Relaxed structures from a DFT study of these cases:
- a 2-atom Au cluster on bare GaN(10-10)
- a single Au adatom on bare GaN(10-10)
- a 3-atom Au cluster on bare GaN(10-10)
- a 4-atom Au cluster on bare GaN(10-10)
- a 5-atom Au cluster on bare GaN(10-10)
- a 6-atom Au cluster on bare GaN(10-10)

They can include metastable forms and reference structures, such as a clean host or a free molecule. Learned potentials proposed many of the starting structures, and made any amorphous part.

A slab (Au5Ga48N48, net moment 1 μB), relaxed in PBEsol with the first 48 atoms held:
101
Lattice="10.8451 0 0 -4.9375 9.0948 0 0 0 27.6" pbc="T T F"
N 8.517 0.959 2
N 0.464 2.475 2
N 3.256 3.991 2
N 6.048 5.507 2
N -2.005 7.022 2
N 0.787 8.538 2
Ga 1.319 0.9 2.248
Ga 4.111 2.416 2.248
Ga 6.903 3.932 2.248
Ga -1.15 5.448 2.248
Ga 1.642 6.964 2.248
Ga 4.434 8.479 2.248
Ga 6.825 0.746 2.797
Ga -1.228 2.262 2.797
Ga 1.564 3.778 2.797
Ga 4.356 5.293 2.797
Ga -3.697 6.809 2.797
Ga -0.904 8.325 2.797
N 3.105 0.939 2.882
N 5.898 2.455 2.882
N -2.156 3.97 2.882
N 0.637 5.486 2.882
N 3.429 7.002 2.882
N -4.624 8.518 2.882
N 7.118 0.207 4.729
N -0.935 1.723 4.729
N 1.857 3.238 4.729
N 4.649 4.754 4.729
N -3.404 6.27 4.729
N -0.612 7.786 4.729
Ga -0.011 0.02 4.779
Ga 2.781 1.536 4.779
Ga 5.573 3.052 4.779
Ga -2.48 4.567 4.779
Ga 0.312 6.083 4.779
Ga 3.105 7.599 4.779
N 1.699 0.199 5.649
Ga 8.215 1.514 5.622
N 4.491 1.715 5.649
Ga 0.162 3.03 5.622
N 7.284 3.231 5.649
Ga 2.955 4.546 5.622
N -0.77 4.747 5.649
Ga 5.747 6.062 5.622
N 2.023 6.263 5.649
Ga -2.306 7.578 5.622
N 4.815 7.778 5.649
Ga 0.486 9.093 5.622
Ga 1.391 0.769 7.501
N 8.524 0.958 7.484
Ga 4.182 2.279 7.508
N 0.47 2.481 7.473
Ga 6.966 3.796 7.5
N 3.252 3.987 7.483
Ga -1.075 5.309 7.495
N 6.037 5.512 7.497
Ga 1.73 6.829 7.502
N -2.008 7.021 7.479
Ga 4.519 8.334 7.517
N 0.78 8.54 7.492
Ga 6.819 0.769 8.361
N 3.089 0.955 8.421
Ga -1.225 2.292 8.366
N 5.879 2.472 8.414
Ga 1.55 3.806 8.395
N 8.674 3.992 8.38
Ga 4.318 5.313 8.398
N 0.623 5.514 8.375
Ga -3.703 6.846 8.384
N 3.416 7.033 8.412
Ga -0.935 8.337 8.382
N -4.621 8.555 8.421
N -0.903 1.695 10.23
N 1.847 3.207 10.229
N 7.16 0.177 10.27
Ga 2.783 1.494 10.289
Ga 5.615 3.052 10.309
Ga 8.338 4.542 10.253
N 4.626 4.719 10.28
Ga 0.39 6.085 10.25
N -3.391 6.273 10.251
N -0.623 7.769 10.256
Ga 5.914 9.054 10.328
Ga 3.14 7.535 10.351
Ga 5.395 0.064 10.903
Ga 8.176 1.658 10.904
Ga 5.668 6.179 10.891
N -0.762 4.759 10.999
N 4.534 1.682 11.147
Ga 0.127 3.081 11.123
N 7.299 3.236 11.139
N 2.018 6.261 11.141
Ga 2.863 4.6 11.195
N 4.828 7.77 11.162
N 1.727 0.155 11.252
Ga -2.292 7.528 11.293
Au 1.075 1.403 12.829
Au 3.748 2.773 12.786
Au -1.352 5.737 12.851
Au -0.853 3.099 13.648
Au 1.669 4.013 13.609

A slab (Au5Ga48N48, net moment 1 μB), relaxed in rev-vdW-DF2 with the first 48 atoms held:
101
Lattice="10.8451 0 0 -4.9375 9.0948 0 0 0 27.6" pbc="T T F"
N 8.517 0.959 2
N 0.464 2.475 2
N 3.256 3.991 2
N 6.048 5.507 2
N -2.005 7.022 2
N 0.787 8.538 2
Ga 1.319 0.9 2.248
Ga 4.111 2.416 2.248
Ga 6.903 3.932 2.248
Ga -1.15 5.448 2.248
Ga 1.642 6.964 2.248
Ga 4.434 8.479 2.248
Ga 6.825 0.746 2.797
Ga -1.228 2.262 2.797
Ga 1.564 3.778 2.797
Ga 4.356 5.293 2.797
Ga -3.697 6.809 2.797
Ga -0.904 8.325 2.797
N 3.105 0.939 2.882
N 5.898 2.455 2.882
N -2.156 3.97 2.882
N 0.637 5.486 2.882
N 3.429 7.002 2.882
N -4.624 8.518 2.882
N 7.118 0.207 4.729
N -0.935 1.723 4.729
N 1.857 3.238 4.729
N 4.649 4.754 4.729
N -3.404 6.27 4.729
N -0.612 7.786 4.729
Ga -0.011 0.02 4.779
Ga 2.781 1.536 4.779
Ga 5.573 3.052 4.779
Ga -2.48 4.567 4.779
Ga 0.312 6.083 4.779
Ga 3.105 7.599 4.779
N 1.699 0.199 5.649
Ga 8.215 1.514 5.622
N 4.491 1.715 5.649
Ga 0.162 3.03 5.622
N 7.284 3.231 5.649
Ga 2.955 4.546 5.622
N -0.77 4.747 5.649
Ga 5.747 6.062 5.622
N 2.023 6.263 5.649
Ga -2.306 7.578 5.622
N 4.815 7.778 5.649
Ga 0.486 9.093 5.622
Ga 1.392 0.765 7.519
N 8.523 0.959 7.498
Ga 4.185 2.276 7.526
N 0.469 2.482 7.49
Ga 6.97 3.792 7.518
N 3.251 3.988 7.499
Ga -1.073 5.305 7.513
N 6.038 5.512 7.511
Ga 1.731 6.824 7.521
N -2.007 7.021 7.493
Ga 4.518 8.33 7.534
N 0.78 8.54 7.505
Ga 6.821 0.764 8.396
Ga -1.223 2.286 8.403
N 5.88 2.472 8.45
Ga 1.552 3.799 8.434
N 8.675 3.991 8.419
Ga 4.321 5.309 8.431
N 0.624 5.512 8.414
Ga -3.7 6.84 8.417
N 3.417 7.032 8.45
Ga -0.932 8.334 8.415
N 3.089 0.957 8.455
N -4.623 8.553 8.455
N 7.159 0.179 10.317
Ga 2.787 1.492 10.335
N -0.904 1.696 10.281
N 1.849 3.21 10.289
Ga 8.342 4.537 10.305
N 4.622 4.718 10.327
Ga 0.389 6.079 10.301
N -3.389 6.271 10.295
N -0.624 7.766 10.3
Ga 5.615 3.046 10.358
Ga 3.142 7.534 10.405
Ga 5.914 9.049 10.372
Ga 5.399 0.05 10.99
Ga 8.178 1.651 10.994
Ga 5.675 6.168 10.978
N -0.761 4.756 11.079
N 4.531 1.681 11.216
Ga 0.129 3.072 11.204
N 7.294 3.24 11.213
N 2.013 6.268 11.215
N 4.83 7.77 11.236
N 1.728 0.156 11.306
Ga 2.865 4.6 11.272
Ga -2.289 7.525 11.357
Au 1.059 1.368 12.932
Au 3.776 2.783 12.907
Au -1.366 5.763 12.97
Au 1.671 4.028 13.742
Au -0.897 3.053 13.768

A slab (Au5Ga48N48, net moment 1 μB), relaxed in PBEsol with the first 48 atoms held:
101
Lattice="10.8451 0 0 -4.9375 9.0948 0 0 0 27.6" pbc="T T F"
N 8.517 0.959 2
N 0.464 2.475 2
N 3.256 3.991 2
N 6.048 5.507 2
N -2.005 7.022 2
N 0.787 8.538 2
Ga 1.319 0.9 2.248
Ga 4.111 2.416 2.248
Ga 6.903 3.932 2.248
Ga -1.15 5.448 2.248
Ga 1.642 6.964 2.248
Ga 4.434 8.479 2.248
Ga 6.825 0.746 2.797
Ga -1.228 2.262 2.797
Ga 1.564 3.778 2.797
Ga 4.356 5.293 2.797
Ga -3.697 6.809 2.797
Ga -0.904 8.325 2.797
N 3.105 0.939 2.882
N 5.898 2.455 2.882
N -2.156 3.97 2.882
N 0.637 5.486 2.882
N 3.429 7.002 2.882
N -4.624 8.518 2.882
N 7.118 0.207 4.729
N -0.935 1.723 4.729
N 1.857 3.238 4.729
N 4.649 4.754 4.729
N -3.404 6.27 4.729
N -0.612 7.786 4.729
Ga -0.011 0.02 4.779
Ga 2.781 1.536 4.779
Ga 5.573 3.052 4.779
Ga -2.48 4.567 4.779
Ga 0.312 6.083 4.779
Ga 3.105 7.599 4.779
N 1.699 0.199 5.649
Ga 8.215 1.514 5.622
N 4.491 1.715 5.649
Ga 0.162 3.03 5.622
N 7.284 3.231 5.649
Ga 2.955 4.546 5.622
N -0.77 4.747 5.649
Ga 5.747 6.062 5.622
N 2.023 6.263 5.649
Ga -2.306 7.578 5.622
N 4.815 7.778 5.649
Ga 0.486 9.093 5.622
Ga 1.396 0.76 7.507
N 8.518 0.959 7.475
Ga 4.191 2.276 7.514
N 0.455 2.475 7.488
Ga 6.982 3.798 7.503
N 3.261 3.994 7.487
Ga -1.081 5.303 7.515
N 6.052 5.508 7.475
Ga 1.709 6.827 7.497
N -2.014 7.018 7.494
Ga 4.515 8.345 7.495
N 0.788 8.545 7.486
Ga 6.822 0.792 8.377
N 3.09 0.968 8.409
Ga 9.582 2.283 8.39
N 5.894 2.493 8.411
Ga 1.553 3.798 8.358
N 8.665 3.996 8.425
Ga 4.367 5.318 8.38
N 0.629 5.512 8.418
Ga 7.117 6.82 8.403
N 3.417 7.016 8.381
Ga -0.925 8.357 8.358
N 6.205 8.537 8.398
N 7.133 0.198 10.226
N 9.913 1.702 10.242
N 4.693 4.75 10.242
Ga 3.123 7.601 10.22
Ga 0.037 0.023 10.287
Ga 2.808 1.488 10.346
Ga 5.612 3.002 10.322
N 1.873 3.202 10.269
Ga 8.382 4.519 10.343
Ga 0.271 6.033 10.312
N 7.416 6.231 10.279
N -0.602 7.756 10.266
Ga 5.363 0.14 10.888
Ga 0.076 3.156 10.89
Ga 2.945 4.612 10.905
Ga -2.4 7.697 10.892
N 1.701 0.193 11.149
N 4.5 1.718 11.143
N 2.025 6.238 11.068
N 4.814 7.803 11.087
N 7.334 3.144 11.207
N -0.775 4.738 11.17
Ga 8.25 1.462 11.286
Ga 5.705 6.112 11.273
Au 6.585 4.332 12.792
Au 4.048 8.815 12.925
Au 2.424 6.532 13.059
Au 5.075 6.107 13.857
Au 3.326 7.587 15.244

A slab (Au5Ga48N48, net moment 1 μB), relaxed in rev-vdW-DF2 with the first 48 atoms held:
101
Lattice="10.8451 0 0 -4.9375 9.0948 0 0 0 27.6" pbc="T T F"
N 8.517 0.959 2
N 0.464 2.475 2
N 3.256 3.991 2
N 6.048 5.507 2
N -2.005 7.022 2
N 0.787 8.538 2
Ga 1.319 0.9 2.248
Ga 4.111 2.416 2.248
Ga 6.903 3.932 2.248
Ga -1.15 5.448 2.248
Ga 1.642 6.964 2.248
Ga 4.434 8.479 2.248
Ga 6.825 0.746 2.797
Ga -1.228 2.262 2.797
Ga 1.564 3.778 2.797
Ga 4.356 5.293 2.797
Ga -3.697 6.809 2.797
Ga -0.904 8.325 2.797
N 3.105 0.939 2.882
N 5.898 2.455 2.882
N -2.156 3.97 2.882
N 0.637 5.486 2.882
N 3.429 7.002 2.882
N -4.624 8.518 2.882
N 7.118 0.207 4.729
N -0.935 1.723 4.729
N 1.857 3.238 4.729
N 4.649 4.754 4.729
N -3.404 6.27 4.729
N -0.612 7.786 4.729
Ga -0.011 0.02 4.779
Ga 2.781 1.536 4.779
Ga 5.573 3.052 4.779
Ga -2.48 4.567 4.779
Ga 0.312 6.083 4.779
Ga 3.105 7.599 4.779
N 1.699 0.199 5.649
Ga 8.215 1.514 5.622
N 4.491 1.715 5.649
Ga 0.162 3.03 5.622
N 7.284 3.231 5.649
Ga 2.955 4.546 5.622
N -0.77 4.747 5.649
Ga 5.747 6.062 5.622
N 2.023 6.263 5.649
Ga -2.306 7.578 5.622
N 4.815 7.778 5.649
Ga 0.486 9.093 5.622
Ga 1.399 0.756 7.526
N 8.518 0.959 7.49
Ga 4.192 2.272 7.532
N 0.455 2.475 7.502
Ga 6.984 3.793 7.522
N 3.261 3.995 7.503
Ga -1.079 5.3 7.532
N 6.052 5.508 7.492
Ga 1.711 6.822 7.516
N -2.015 7.018 7.509
Ga 4.518 8.341 7.513
N 0.788 8.544 7.5
Ga 6.824 0.785 8.412
N 3.091 0.966 8.449
Ga 9.586 2.279 8.423
N 5.892 2.491 8.445
Ga 1.555 3.793 8.392
Ga 4.369 5.313 8.417
Ga 7.12 6.816 8.438
N 3.418 7.017 8.418
Ga -0.922 8.351 8.394
N 6.206 8.537 8.436
N 8.666 3.996 8.459
N 0.628 5.51 8.454
Ga 0.037 0.016 10.338
N 7.135 0.199 10.274
N 9.913 1.701 10.286
N 1.871 3.201 10.315
N 4.696 4.751 10.296
N 7.415 6.231 10.33
Ga 3.125 7.596 10.27
N -0.602 7.757 10.315
Ga 2.809 1.483 10.402
Ga 5.614 2.999 10.367
Ga 8.385 4.518 10.388
Ga 0.275 6.03 10.363
Ga 5.37 0.132 10.978
Ga 0.078 3.145 10.979
Ga 2.948 4.602 10.984
Ga -2.396 7.688 10.985
N 2.029 6.236 11.139
N 1.697 0.194 11.228
N 4.501 1.722 11.219
N -0.776 4.741 11.243
N 4.811 7.8 11.156
N 7.332 3.15 11.264
Ga 8.251 1.464 11.351
Ga 5.707 6.107 11.351
Au 6.6 4.325 12.904
Au 4.056 8.853 13.04
Au 2.353 6.555 13.164
Au 5.067 6.114 13.974
Au 3.262 7.595 15.383

A slab (Au6Ga48N48), relaxed in r2SCAN+rVV10 with the first 48 atoms held:
102
Lattice="10.8451 0 0 -4.9375 9.0948 0 0 0 27.6" pbc="T T F"
N 8.517 0.959 2
N 0.464 2.475 2
N 3.256 3.991 2
N 6.048 5.507 2
N -2.005 7.022 2
N 0.787 8.538 2
Ga 1.319 0.9 2.248
Ga 4.111 2.416 2.248
Ga 6.903 3.932 2.248
Ga -1.15 5.448 2.248
Ga 1.642 6.964 2.248
Ga 4.434 8.479 2.248
Ga 6.825 0.746 2.797
Ga -1.228 2.262 2.797
Ga 1.564 3.778 2.797
Ga 4.356 5.293 2.797
Ga -3.697 6.809 2.797
Ga -0.904 8.325 2.797
N 3.105 0.939 2.882
N 5.898 2.455 2.882
N -2.156 3.97 2.882
N 0.637 5.486 2.882
N 3.429 7.002 2.882
N -4.624 8.518 2.882
N 7.118 0.207 4.729
N -0.935 1.723 4.729
N 1.857 3.238 4.729
N 4.649 4.754 4.729
N -3.404 6.27 4.729
N -0.612 7.786 4.729
Ga -0.011 0.02 4.779
Ga 2.781 1.536 4.779
Ga 5.573 3.052 4.779
Ga -2.48 4.567 4.779
Ga 0.312 6.083 4.779
Ga 3.105 7.599 4.779
N 1.699 0.199 5.649
Ga 8.215 1.514 5.622
N 4.491 1.715 5.649
Ga 0.162 3.03 5.622
N 7.284 3.231 5.649
Ga 2.955 4.546 5.622
N -0.77 4.747 5.649
Ga 5.747 6.062 5.622
N 2.023 6.263 5.649
Ga -2.306 7.578 5.622
N 4.815 7.778 5.649
Ga 0.486 9.093 5.622
Ga 1.388 0.75 7.512
N 8.518 0.963 7.476
Ga 4.185 2.281 7.507
N 0.459 2.47 7.487
Ga 6.988 3.797 7.508
N 3.27 4.003 7.502
Ga -1.091 5.31 7.506
N 6.057 5.507 7.473
Ga 1.719 6.821 7.492
N -2.015 7.024 7.472
Ga 4.516 8.346 7.502
N 0.784 8.53 7.451
Ga 6.786 0.782 8.331
Ga 1.557 3.797 8.348
Ga -0.92 8.361 8.343
N 3.082 0.969 8.396
Ga 9.596 2.283 8.368
N 5.883 2.5 8.393
N -2.164 3.993 8.45
Ga 4.388 5.322 8.403
N 0.619 5.494 8.384
Ga 7.127 6.829 8.381
N 3.432 7.009 8.369
N 6.198 8.542 8.441
N 7.098 0.157 10.128
N 7.426 6.249 10.21
Ga 3.1 7.552 10.223
N -0.591 7.772 10.171
Ga 2.815 1.484 10.32
N -0.907 1.698 10.265
Ga 5.582 3.022 10.314
N 1.872 3.209 10.267
N 4.716 4.776 10.316
Ga 0.35 6.085 10.252
Ga 8.327 4.539 10.362
Ga -4.914 9.07 10.357
Ga 0.105 3.146 10.911
Ga 2.921 4.674 10.884
Ga 5.376 0.085 11.021
Ga 8.167 1.509 10.965
Ga -2.331 7.619 10.968
N 4.495 1.716 11.106
N 2.03 6.245 11.084
N 1.724 0.182 11.168
N 7.288 3.157 11.154
N -0.764 4.758 11.187
N 4.757 7.797 11.191
Ga 5.766 6.15 11.296
Au 3.518 8.641 12.774
Au -0.892 6.143 12.868
Au 6.841 1.66 13.113
Au -1.999 8.476 13.31
Au 7.07 6.175 13.351
Au 0.735 8.375 13.434

A slab (Au6Ga48N48), relaxed in r2SCAN+rVV10 with the first 48 atoms held:
102
Lattice="10.8451 0 0 -4.9375 9.0948 0 0 0 27.6" pbc="T T F"
N 8.517 0.959 2
N 0.464 2.475 2
N 3.256 3.991 2
N 6.048 5.507 2
N -2.005 7.022 2
N 0.787 8.538 2
Ga 1.319 0.9 2.248
Ga 4.111 2.416 2.248
Ga 6.903 3.932 2.248
Ga -1.15 5.448 2.248
Ga 1.642 6.964 2.248
Ga 4.434 8.479 2.248
Ga 6.825 0.746 2.797
Ga -1.228 2.262 2.797
Ga 1.564 3.778 2.797
Ga 4.356 5.293 2.797
Ga -3.697 6.809 2.797
Ga -0.904 8.325 2.797
N 3.105 0.939 2.882
N 5.898 2.455 2.882
N -2.156 3.97 2.882
N 0.637 5.486 2.882
N 3.429 7.002 2.882
N -4.624 8.518 2.882
N 7.118 0.207 4.729
N -0.935 1.723 4.729
N 1.857 3.238 4.729
N 4.649 4.754 4.729
N -3.404 6.27 4.729
N -0.612 7.786 4.729
Ga -0.011 0.02 4.779
Ga 2.781 1.536 4.779
Ga 5.573 3.052 4.779
Ga -2.48 4.567 4.779
Ga 0.312 6.083 4.779
Ga 3.105 7.599 4.779
N 1.699 0.199 5.649
Ga 8.215 1.514 5.622
N 4.491 1.715 5.649
Ga 0.162 3.03 5.622
N 7.284 3.231 5.649
Ga 2.955 4.546 5.622
N -0.77 4.747 5.649
Ga 5.747 6.062 5.622
N 2.023 6.263 5.649
Ga -2.306 7.578 5.622
N 4.815 7.778 5.649
Ga 0.486 9.093 5.622
Ga 1.39 0.75 7.513
N 8.517 0.963 7.475
Ga 4.186 2.28 7.508
N 0.46 2.47 7.485
Ga 6.987 3.796 7.509
N 3.27 4.003 7.5
Ga -1.091 5.309 7.506
N 6.058 5.506 7.471
Ga 1.719 6.821 7.491
N -2.014 7.023 7.471
Ga 4.516 8.345 7.502
N 0.783 8.53 7.452
Ga 6.786 0.781 8.332
Ga 1.557 3.796 8.347
Ga -0.922 8.359 8.346
N 3.083 0.968 8.4
Ga 9.596 2.282 8.366
N 5.882 2.499 8.399
Ga 4.388 5.322 8.401
N 0.62 5.494 8.386
Ga 7.128 6.829 8.38
N 3.432 7.009 8.37
N 6.198 8.542 8.439
N -2.163 3.993 8.451
N 7.097 0.156 10.129
N 7.427 6.25 10.208
Ga 3.096 7.55 10.223
N -0.595 7.77 10.175
Ga 2.818 1.481 10.324
N -0.907 1.696 10.26
Ga 5.588 3.019 10.321
N 1.875 3.209 10.263
N 4.717 4.778 10.315
Ga 0.348 6.085 10.251
Ga 8.328 4.536 10.36
Ga -4.911 9.07 10.351
Ga 0.108 3.137 10.908
Ga 2.92 4.674 10.882
Ga 5.375 0.083 11.02
Ga 8.164 1.51 10.965
Ga -2.339 7.625 10.977
N 4.499 1.714 11.115
N 2.029 6.246 11.091
N 1.722 0.184 11.17
N 7.293 3.159 11.165
N -0.759 4.75 11.184
N 4.759 7.797 11.189
Ga 5.767 6.149 11.282
Au 3.54 8.639 12.771
Au -0.875 6.109 12.864
Au 6.857 1.646 13.138
Au 7.087 6.178 13.346
Au -1.972 8.431 13.352
Au 0.75 8.358 13.425

A slab (Au6Ga48N48), relaxed in r2SCAN+rVV10 with the first 48 atoms held:
102
Lattice="10.8451 0 0 -4.9375 9.0948 0 0 0 27.6" pbc="T T F"
N 8.517 0.959 2
N 0.464 2.475 2
N 3.256 3.991 2
N 6.048 5.507 2
N -2.005 7.022 2
N 0.787 8.538 2
Ga 1.319 0.9 2.248
Ga 4.111 2.416 2.248
Ga 6.903 3.932 2.248
Ga -1.15 5.448 2.248
Ga 1.642 6.964 2.248
Ga 4.434 8.479 2.248
Ga 6.825 0.746 2.797
Ga -1.228 2.262 2.797
Ga 1.564 3.778 2.797
Ga 4.356 5.293 2.797
Ga -3.697 6.809 2.797
Ga -0.904 8.325 2.797
N 3.105 0.939 2.882
N 5.898 2.455 2.882
N -2.156 3.97 2.882
N 0.637 5.486 2.882
N 3.429 7.002 2.882
N -4.624 8.518 2.882
N 7.118 0.207 4.729
N -0.935 1.723 4.729
N 1.857 3.238 4.729
N 4.649 4.754 4.729
N -3.404 6.27 4.729
N -0.612 7.786 4.729
Ga -0.011 0.02 4.779
Ga 2.781 1.536 4.779
Ga 5.573 3.052 4.779
Ga -2.48 4.567 4.779
Ga 0.312 6.083 4.779
Ga 3.105 7.599 4.779
N 1.699 0.199 5.649
Ga 8.215 1.514 5.622
N 4.491 1.715 5.649
Ga 0.162 3.03 5.622
N 7.284 3.231 5.649
Ga 2.955 4.546 5.622
N -0.77 4.747 5.649
Ga 5.747 6.062 5.622
N 2.023 6.263 5.649
Ga -2.306 7.578 5.622
N 4.815 7.778 5.649
Ga 0.486 9.093 5.622
Ga 1.395 0.764 7.503
N 8.515 0.959 7.483
Ga 4.179 2.276 7.49
N 0.46 2.48 7.501
Ga 6.992 3.796 7.495
N 3.248 3.987 7.468
Ga -1.073 5.307 7.512
N 6.053 5.508 7.472
Ga 1.703 6.828 7.489
N -2.005 7.027 7.496
Ga 4.512 8.35 7.494
N 0.787 8.542 7.479
N 5.888 2.463 8.343
Ga 4.335 5.321 8.335
Ga 6.814 0.765 8.393
N 3.093 0.971 8.406
Ga 9.584 2.285 8.391
Ga 1.563 3.811 8.386
N -2.168 4 8.406
N 0.633 5.517 8.411
Ga 7.129 6.823 8.383
N 3.407 7.027 8.372
Ga -0.905 8.361 8.381
N 6.207 8.536 8.398
N 4.653 4.715 10.14
Ga 5.634 3.023 10.19
Ga 3.094 7.575 10.218
Ga 0.042 0.019 10.282
N 7.116 0.195 10.251
Ga 2.769 1.503 10.299
N 9.905 1.691 10.273
N 1.883 3.237 10.284
Ga -2.451 4.52 10.342
Ga 0.305 6.035 10.306
N 7.451 6.232 10.29
N -0.59 7.776 10.254
Ga 0.09 3.151 10.906
Ga -2.369 7.705 10.901
Ga 5.705 6.025 11.039
N 4.858 7.702 10.987
N 1.705 0.194 11.138
N 4.498 1.726 11.072
N 7.263 3.227 11.08
Ga 3.002 4.576 11.142
N -0.759 4.738 11.144
N 2.047 6.227 11.142
Ga 5.403 0.04 11.177
Ga 8.156 1.594 11.154
Au 4.392 3.047 12.758
Au 1.502 7.41 12.828
Au 4.346 8.343 12.915
Au 4.517 5.596 13.308
Au 7.886 1.285 13.63
Au 5.202 0.409 13.736

A slab (Au6Ga48N48), relaxed in r2SCAN+rVV10 with the first 48 atoms held:
102
Lattice="10.8451 0 0 -4.9375 9.0948 0 0 0 27.6" pbc="T T F"
N 8.517 0.959 2
N 0.464 2.475 2
N 3.256 3.991 2
N 6.048 5.507 2
N -2.005 7.022 2
N 0.787 8.538 2
Ga 1.319 0.9 2.248
Ga 4.111 2.416 2.248
Ga 6.903 3.932 2.248
Ga -1.15 5.448 2.248
Ga 1.642 6.964 2.248
Ga 4.434 8.479 2.248
Ga 6.825 0.746 2.797
Ga -1.228 2.262 2.797
Ga 1.564 3.778 2.797
Ga 4.356 5.293 2.797
Ga -3.697 6.809 2.797
Ga -0.904 8.325 2.797
N 3.105 0.939 2.882
N 5.898 2.455 2.882
N -2.156 3.97 2.882
N 0.637 5.486 2.882
N 3.429 7.002 2.882
N -4.624 8.518 2.882
N 7.118 0.207 4.729
N -0.935 1.723 4.729
N 1.857 3.238 4.729
N 4.649 4.754 4.729
N -3.404 6.27 4.729
N -0.612 7.786 4.729
Ga -0.011 0.02 4.779
Ga 2.781 1.536 4.779
Ga 5.573 3.052 4.779
Ga -2.48 4.567 4.779
Ga 0.312 6.083 4.779
Ga 3.105 7.599 4.779
N 1.699 0.199 5.649
Ga 8.215 1.514 5.622
N 4.491 1.715 5.649
Ga 0.162 3.03 5.622
N 7.284 3.231 5.649
Ga 2.955 4.546 5.622
N -0.77 4.747 5.649
Ga 5.747 6.062 5.622
N 2.023 6.263 5.649
Ga -2.306 7.578 5.622
N 4.815 7.778 5.649
Ga 0.486 9.093 5.622
Ga 1.407 0.761 7.504
N 8.518 0.961 7.485
Ga 4.178 2.276 7.497
N 0.477 2.482 7.489
Ga 6.98 3.799 7.496
N 3.252 3.991 7.472
Ga -1.072 5.316 7.505
N 6.054 5.51 7.462
Ga 1.708 6.818 7.505
N -2.01 7.023 7.486
Ga 4.511 8.34 7.497
N 0.769 8.528 7.489
Ga 6.806 0.757 8.346
Ga -1.236 2.295 8.348
Ga 4.342 5.335 8.34
N 3.102 0.97 8.421
N 5.887 2.46 8.372
Ga 1.568 3.815 8.389
N -2.16 3.997 8.398
N 0.616 5.508 8.425
Ga 7.129 6.831 8.39
N 3.409 7.038 8.387
Ga -0.941 8.337 8.402
N -4.637 8.543 8.377
N 4.67 4.74 10.141
N -0.903 1.694 10.243
Ga 5.616 3.045 10.233
N 7.424 6.248 10.232
N 7.114 0.164 10.257
Ga 2.764 1.478 10.329
N 1.885 3.22 10.281
Ga 8.351 4.542 10.288
Ga 0.372 6.066 10.34
Ga 3.083 7.52 10.292
N -0.618 7.76 10.289
Ga -4.872 9.082 10.261
Ga 5.345 0.105 10.928
Ga 8.164 1.611 10.902
Ga 0.12 3.128 10.924
N 4.817 7.77 11.034
N 1.705 0.176 11.135
N 7.297 3.194 11.083
Ga 2.982 4.62 11.096
Ga 5.704 6.064 11.074
N 4.487 1.734 11.171
N -0.765 4.733 11.172
N 2.053 6.216 11.151
Ga -2.391 7.618 11.197
Au 4.474 3.283 12.738
Au -1.687 5.836 12.811
Au 4.904 8.25 13.043
Au 5.461 5.509 13.523
Au -3.4 7.302 14
Au 5.541 8.409 15.501

A slab (Au6Ga48N48), relaxed in r2SCAN+rVV10 with the first 48 atoms held:
102
Lattice="10.8451 0 0 -4.9375 9.0948 0 0 0 27.6" pbc="T T F"
N 8.517 0.959 2
N 0.464 2.475 2
N 3.256 3.991 2
N 6.048 5.507 2
N -2.005 7.022 2
N 0.787 8.538 2
Ga 1.319 0.9 2.248
Ga 4.111 2.416 2.248
Ga 6.903 3.932 2.248
Ga -1.15 5.448 2.248
Ga 1.642 6.964 2.248
Ga 4.434 8.479 2.248
Ga 6.825 0.746 2.797
Ga -1.228 2.262 2.797
Ga 1.564 3.778 2.797
Ga 4.356 5.293 2.797
Ga -3.697 6.809 2.797
Ga -0.904 8.325 2.797
N 3.105 0.939 2.882
N 5.898 2.455 2.882
N -2.156 3.97 2.882
N 0.637 5.486 2.882
N 3.429 7.002 2.882
N -4.624 8.518 2.882
N 7.118 0.207 4.729
N -0.935 1.723 4.729
N 1.857 3.238 4.729
N 4.649 4.754 4.729
N -3.404 6.27 4.729
N -0.612 7.786 4.729
Ga -0.011 0.02 4.779
Ga 2.781 1.536 4.779
Ga 5.573 3.052 4.779
Ga -2.48 4.567 4.779
Ga 0.312 6.083 4.779
Ga 3.105 7.599 4.779
N 1.699 0.199 5.649
Ga 8.215 1.514 5.622
N 4.491 1.715 5.649
Ga 0.162 3.03 5.622
N 7.284 3.231 5.649
Ga 2.955 4.546 5.622
N -0.77 4.747 5.649
Ga 5.747 6.062 5.622
N 2.023 6.263 5.649
Ga -2.306 7.578 5.622
N 4.815 7.778 5.649
Ga 0.486 9.093 5.622
Ga 1.408 0.763 7.493
N 8.513 0.958 7.479
Ga 4.193 2.276 7.509
N 0.462 2.476 7.481
Ga 6.975 3.802 7.5
N 3.266 3.996 7.485
Ga -1.08 5.317 7.504
N 6.056 5.512 7.476
Ga 1.705 6.822 7.499
N -2.014 7.02 7.482
Ga 4.505 8.336 7.488
N 0.779 8.54 7.489
Ga 9.588 2.292 8.35
Ga 1.557 3.804 8.35
N 6.209 8.532 8.345
Ga 6.81 0.78 8.369
N 3.095 0.971 8.394
N 5.897 2.49 8.41
N 8.673 3.999 8.415
Ga 4.37 5.325 8.378
N 0.614 5.502 8.411
Ga 7.137 6.826 8.414
N 3.414 7.019 8.377
Ga -0.943 8.345 8.385
Ga 0.077 0.005 10.193
N 7.122 0.174 10.245
N -0.908 1.702 10.207
N 4.687 4.749 10.249
Ga 3.061 7.542 10.245
N -0.626 7.757 10.25
Ga 2.81 1.482 10.327
Ga 5.591 2.999 10.318
N 1.886 3.214 10.252
Ga 8.357 4.539 10.294
Ga 0.338 6.077 10.314
N 7.42 6.259 10.265
Ga 5.334 0.115 10.892
Ga 0.126 3.11 10.9
Ga 2.911 4.678 10.888
N 4.792 7.813 10.993
N 1.689 0.203 11.086
Ga 8.258 1.456 11.114
N 4.5 1.709 11.133
N 2.026 6.247 11.13
N 7.351 3.118 11.163
N -0.758 4.713 11.163
Ga 5.717 6.11 11.235
Ga -2.366 7.656 11.201
Au 6.653 4.317 12.79
Au -1.448 5.923 12.828
Au 4.653 8.776 12.817
Au -2.815 7.857 13.81
Au 5.664 6.409 13.887
Au 5.828 8.888 15.122
